Relaxed structures from a DFT study of these cases:
- the etch step (*Si)2(*SiF)SiF + F(g) → (*Si)(*SiF)SiF2 + *Si• (F• breaking the Si-Si back bond) on Si(100)-(2×1), with one F on each dimer atom
- the etch step F(g) → F (on its neighbour Si), with the surface's Si-Si parted (the first reaction of F• near the Si-Si back bond of (*Si)2(*SiF)SiF) on Si(100)-(2×1), with one F on each dimer atom

They can include metastable forms and reference structures, such as a clean host or a free molecule. Learned potentials proposed many of the starting structures, and made any amorphous part.

A slab (F9H16Si56, net moment 1 μB), relaxed in r2SCAN+rVV10 with the first 32 atoms held:
81
Lattice="10.8715 0 0 0 10.8715 0 0 0 25" pbc="T T F"
H 0.806 0.806 6.004
H 6.24 0.804 6
H 1.912 1.912 6.004
H 7.35 1.914 6
H 3.523 3.523 6.004
H 8.957 3.522 6
H 4.63 4.63 6.004
H 10.068 4.632 6
H 0.804 6.24 6
H 6.241 6.241 6.004
H 1.914 7.35 6
H 7.348 7.348 6.004
H 3.522 8.957 6
H 8.959 8.959 6.004
H 4.632 10.068 6
H 10.066 10.066 6.004
Si 0 0 6.927
Si 5.436 0 6.927
Si 2.718 2.718 6.927
Si 8.154 2.718 6.927
Si 0 5.436 6.927
Si 5.436 5.436 6.927
Si 2.718 8.154 6.927
Si 8.154 8.154 6.927
Si 4.077 1.359 8.286
Si 9.513 1.359 8.286
Si 1.359 4.077 8.286
Si 6.795 4.077 8.286
Si 4.077 6.795 8.286
Si 9.513 6.795 8.286
Si 1.359 9.513 8.286
Si 6.795 9.513 8.286
Si 8.134 0.021 9.638
Si 5.451 2.696 9.649
Si 10.851 2.738 9.638
Si 8.183 5.412 9.643
Si 2.698 5.456 9.637
Si 0.024 8.124 9.643
Si 5.414 8.174 9.638
Si 2.74 10.857 9.649
Si 1.344 1.367 10.943
Si 4.069 4.092 10.943
Si 6.799 6.795 10.917
Si 9.512 9.509 10.917
Si 6.797 1.36 11.068
Si 9.525 4.068 11.074
Si 1.368 6.783 11.074
Si 4.076 9.51 11.069
Si 2.746 2.69 12.249
Si 8.146 8.161 12.239
Si 5.456 5.438 12.253
Si 10.87 10.852 12.253
Si 8.164 2.711 12.457
Si 0.027 5.409 12.465
Si 2.725 8.143 12.457
Si 5.44 10.868 12.452
Si 9.575 1.286 13.713
Si 4.026 1.411 13.733
Si 6.758 4.131 13.721
Si 4.15 6.733 13.713
Si 9.453 6.854 13.689
Si 1.305 9.55 13.72
Si 6.852 9.455 13.724
Si 1.076 4.36 14.356
Si 2.223 0.482 14.916
Si 4.954 3.213 14.917
Si 7.67 5.942 14.921
Si 5.948 7.645 14.922
Si 10.366 8.638 14.921
Si 8.662 10.36 14.922
Si 0.485 2.149 14.991
Si 3.287 4.951 14.991
F 0.257 5.178 15.517
F 2.626 0.086 16.414
F 5.35 2.81 16.414
F 8.058 5.559 16.423
F 5.553 8.039 16.422
F 10.749 8.25 16.422
F 8.269 10.755 16.422
F 0.047 2.268 16.53
F 3.167 5.389 16.53

A slab (F9H16Si56, net moment 1 μB), relaxed in r2SCAN+rVV10 with the first 32 atoms held:
81
Lattice="10.8715 0 0 0 10.8715 0 0 0 25" pbc="T T F"
H 0.806 0.806 6.004
H 6.24 0.804 6
H 1.912 1.912 6.004
H 7.35 1.914 6
H 3.523 3.523 6.004
H 8.957 3.522 6
H 4.63 4.63 6.004
H 10.068 4.632 6
H 0.804 6.24 6
H 6.241 6.241 6.004
H 1.914 7.35 6
H 7.348 7.348 6.004
H 3.522 8.957 6
H 8.959 8.959 6.004
H 4.632 10.068 6
H 10.066 10.066 6.004
Si 0 0 6.927
Si 5.436 0 6.927
Si 2.718 2.718 6.927
Si 8.154 2.718 6.927
Si 0 5.436 6.927
Si 5.436 5.436 6.927
Si 2.718 8.154 6.927
Si 8.154 8.154 6.927
Si 4.077 1.359 8.286
Si 9.513 1.359 8.286
Si 1.359 4.077 8.286
Si 6.795 4.077 8.286
Si 4.077 6.795 8.286
Si 9.513 6.795 8.286
Si 1.359 9.513 8.286
Si 6.795 9.513 8.286
Si 8.131 0.02 9.643
Si 5.45 2.697 9.639
Si 10.857 2.738 9.648
Si 8.188 5.41 9.648
Si 2.695 5.455 9.643
Si 0.016 8.13 9.64
Si 5.418 8.169 9.641
Si 2.731 10.866 9.64
Si 1.363 1.371 10.949
Si 4.063 4.065 10.927
Si 6.799 6.786 10.924
Si 9.506 9.504 10.925
Si 4.076 9.524 11.047
Si 6.788 1.361 11.066
Si 9.538 4.082 11.089
Si 1.355 6.796 11.069
Si 5.422 5.423 12.238
Si 10.863 10.865 12.245
Si 2.722 2.728 12.296
Si 8.149 8.145 12.26
Si 8.146 2.726 12.45
Si 2.701 8.185 12.433
Si 0.029 5.445 12.506
Si 5.43 10.862 12.456
Si 4.177 6.813 13.619
Si 9.541 1.285 13.695
Si 4.021 1.391 13.741
Si 6.734 4.148 13.712
Si 9.451 6.854 13.743
Si 6.841 9.447 13.727
Si 1.292 9.576 13.728
Si 1.445 4.024 13.8
Si 2.191 0.505 14.947
Si 0.446 2.193 14.919
Si 7.636 5.945 14.937
Si 5.916 7.648 14.939
Si 10.36 8.665 14.937
Si 8.642 10.369 14.928
Si 5.06 3.108 14.983
Si 3.082 4.353 15.51
F 3.183 5.776 16.223
F 2.573 0.099 16.446
F 5.67 2.552 16.358
F 10.814 2.562 16.392
F 8.011 5.539 16.44
F 5.507 8.046 16.431
F 10.752 8.28 16.44
F 8.255 10.772 16.428
F 2.56 3.404 16.693

A slab (F9H16Si56), relaxed in r2SCAN+rVV10 with the first 32 atoms held:
81
Lattice="10.8715 0 0 0 10.8715 0 0 0 25" pbc="T T F"
H 0.806 0.806 6.004
H 6.24 0.804 6
H 1.912 1.912 6.004
H 7.35 1.914 6
H 3.523 3.523 6.004
H 8.957 3.522 6
H 4.63 4.63 6.004
H 10.068 4.632 6
H 0.804 6.24 6
H 6.241 6.241 6.004
H 1.914 7.35 6
H 7.348 7.348 6.004
H 3.522 8.957 6
H 8.959 8.959 6.004
H 4.632 10.068 6
H 10.066 10.066 6.004
Si 0 0 6.927
Si 5.436 0 6.927
Si 2.718 2.718 6.927
Si 8.154 2.718 6.927
Si 0 5.436 6.927
Si 5.436 5.436 6.927
Si 2.718 8.154 6.927
Si 8.154 8.154 6.927
Si 4.077 1.359 8.286
Si 9.513 1.359 8.286
Si 1.359 4.077 8.286
Si 6.795 4.077 8.286
Si 4.077 6.795 8.286
Si 9.513 6.795 8.286
Si 1.359 9.513 8.286
Si 6.795 9.513 8.286
Si 8.134 0.017 9.644
Si 5.45 2.708 9.646
Si 10.848 2.738 9.645
Si 8.168 5.415 9.64
Si 2.705 5.455 9.648
Si 0.031 8.129 9.645
Si 5.414 8.174 9.646
Si 2.735 10.85 9.64
Si 1.356 1.354 10.925
Si 6.789 6.79 10.928
Si 9.517 9.507 10.921
Si 4.084 4.091 10.951
Si 6.792 1.361 11.06
Si 9.501 4.075 11.066
Si 1.379 6.798 11.082
Si 4.076 9.52 11.07
Si 2.716 2.71 12.25
Si 8.139 8.155 12.248
Si 5.444 5.455 12.295
Si 10.866 10.866 12.256
Si 10.864 5.441 12.447
Si 5.434 0.002 12.466
Si 8.139 2.713 12.466
Si 2.737 8.168 12.494
Si 9.542 1.278 13.719
Si 4.02 1.423 13.735
Si 1.385 4.002 13.693
Si 9.462 6.869 13.708
Si 6.841 9.44 13.685
Si 1.298 9.578 13.74
Si 6.741 4.13 13.753
Si 4.162 6.765 13.78
Si 2.21 0.514 14.94
Si 0.481 2.205 14.932
Si 3.168 4.919 14.924
Si 10.359 8.662 14.939
Si 8.611 10.332 14.938
Si 4.912 3.235 14.957
Si 7.777 5.863 14.987
Si 5.813 7.144 15.482
F 5.828 8.485 16.347
F 2.595 0.123 16.443
F 0.09 2.614 16.427
F 2.652 5.297 16.388
F 8.376 5.312 16.368
F 10.745 8.254 16.437
F 8.24 10.766 16.431
F 5.291 2.826 16.454
F 5.285 6.094 16.593

A slab (F9H16Si56, net moment 1 μB), relaxed in r2SCAN+rVV10 with the first 32 atoms held:
81
Lattice="10.8715 0 0 0 10.8715 0 0 0 25" pbc="T T F"
H 0.806 0.806 6.004
H 6.24 0.804 6
H 1.912 1.912 6.004
H 7.35 1.914 6
H 3.523 3.523 6.004
H 8.957 3.522 6
H 4.63 4.63 6.004
H 10.068 4.632 6
H 0.804 6.24 6
H 6.241 6.241 6.004
H 1.914 7.35 6
H 7.348 7.348 6.004
H 3.522 8.957 6
H 8.959 8.959 6.004
H 4.632 10.068 6
H 10.066 10.066 6.004
Si 0 0 6.927
Si 5.436 0 6.927
Si 2.718 2.718 6.927
Si 8.154 2.718 6.927
Si 0 5.436 6.927
Si 5.436 5.436 6.927
Si 2.718 8.154 6.927
Si 8.154 8.154 6.927
Si 4.077 1.359 8.286
Si 9.513 1.359 8.286
Si 1.359 4.077 8.286
Si 6.795 4.077 8.286
Si 4.077 6.795 8.286
Si 9.513 6.795 8.286
Si 1.359 9.513 8.286
Si 6.795 9.513 8.286
Si 8.136 0.015 9.641
Si 5.45 2.712 9.64
Si 10.849 2.738 9.643
Si 8.167 5.415 9.64
Si 2.703 5.455 9.649
Si 0.034 8.129 9.646
Si 5.413 8.173 9.643
Si 2.735 10.847 9.64
Si 1.352 1.349 10.924
Si 4.081 4.088 10.949
Si 6.78 6.782 10.929
Si 9.516 9.503 10.923
Si 6.794 1.369 11.048
Si 9.503 4.078 11.066
Si 1.382 6.799 11.088
Si 4.073 9.512 11.07
Si 2.71 2.709 12.245
Si 8.14 8.141 12.239
Si 5.438 5.445 12.298
Si 10.865 10.863 12.259
Si 5.421 0.027 12.434
Si 10.862 5.443 12.45
Si 8.146 2.708 12.457
Si 2.744 8.161 12.505
Si 6.893 9.525 13.623
Si 9.557 1.292 13.726
Si 4.01 1.419 13.727
Si 1.385 4 13.692
Si 6.737 4.11 13.744
Si 9.45 6.865 13.714
Si 1.295 9.571 13.742
Si 4.155 6.738 13.801
Si 2.205 0.51 14.935
Si 0.487 2.214 14.926
Si 4.906 3.221 14.948
Si 3.159 4.907 14.919
Si 10.352 8.663 14.937
Si 8.632 10.365 14.937
Si 7.772 5.829 14.985
Si 5.792 7.075 15.509
F 5.882 8.489 16.241
F 2.595 0.125 16.439
F 0.101 2.618 16.425
F 5.288 2.814 16.446
F 2.652 5.273 16.392
F 8.381 5.276 16.361
F 10.733 8.257 16.438
F 8.225 10.766 16.429
F 5.271 6.111 16.682

A slab (F9H16Si56, net moment 1 μB), relaxed in r2SCAN+rVV10 with the first 32 atoms held:
81
Lattice="10.8715 0 0 0 10.8715 0 0 0 25" pbc="T T F"
H 0.806 0.806 6.004
H 6.24 0.804 6
H 1.912 1.912 6.004
H 7.35 1.914 6
H 3.523 3.523 6.004
H 8.957 3.522 6
H 4.63 4.63 6.004
H 10.068 4.632 6
H 0.804 6.24 6
H 6.241 6.241 6.004
H 1.914 7.35 6
H 7.348 7.348 6.004
H 3.522 8.957 6
H 8.959 8.959 6.004
H 4.632 10.068 6
H 10.066 10.066 6.004
Si 0 0 6.927
Si 5.436 0 6.927
Si 2.718 2.718 6.927
Si 8.154 2.718 6.927
Si 0 5.436 6.927
Si 5.436 5.436 6.927
Si 2.718 8.154 6.927
Si 8.154 8.154 6.927
Si 4.077 1.359 8.286
Si 9.513 1.359 8.286
Si 1.359 4.077 8.286
Si 6.795 4.077 8.286
Si 4.077 6.795 8.286
Si 9.513 6.795 8.286
Si 1.359 9.513 8.286
Si 6.795 9.513 8.286
Si 8.134 0.023 9.643
Si 5.457 2.704 9.64
Si 10.856 2.736 9.641
Si 8.159 5.422 9.64
Si 2.699 5.458 9.643
Si 0.024 8.137 9.64
Si 5.416 8.168 9.649
Si 2.743 10.837 9.646
Si 1.368 1.355 10.923
Si 4.089 4.092 10.928
Si 6.784 6.791 10.95
Si 9.522 9.519 10.925
Si 9.502 4.077 11.048
Si 6.793 1.368 11.066
Si 1.36 6.798 11.07
Si 4.072 9.489 11.088
Si 2.732 2.731 12.238
Si 8.162 8.161 12.245
Si 0.009 0.005 12.26
Si 5.426 5.433 12.298
Si 5.429 0.009 12.45
Si 10.843 5.452 12.433
Si 8.163 2.725 12.457
Si 2.71 8.127 12.505
Si 1.339 3.972 13.617
Si 9.579 1.313 13.725
Si 4.006 1.421 13.714
Si 6.762 4.134 13.744
Si 9.452 6.862 13.728
Si 6.87 9.486 13.693
Si 1.3 9.575 13.742
Si 4.133 6.715 13.8
Si 2.209 0.518 14.937
Si 0.505 2.235 14.938
Si 7.65 5.965 14.948
Si 5.964 7.711 14.92
Si 10.36 8.667 14.936
Si 8.656 10.384 14.926
Si 5.043 3.098 14.984
Si 3.799 5.078 15.508
F 2.381 4.983 16.23
F 2.614 0.14 16.439
F 5.595 2.489 16.361
F 0.107 2.646 16.43
F 8.056 5.583 16.447
F 5.596 8.217 16.392
F 10.745 8.276 16.44
F 8.254 10.771 16.425
F 4.756 5.598 16.687
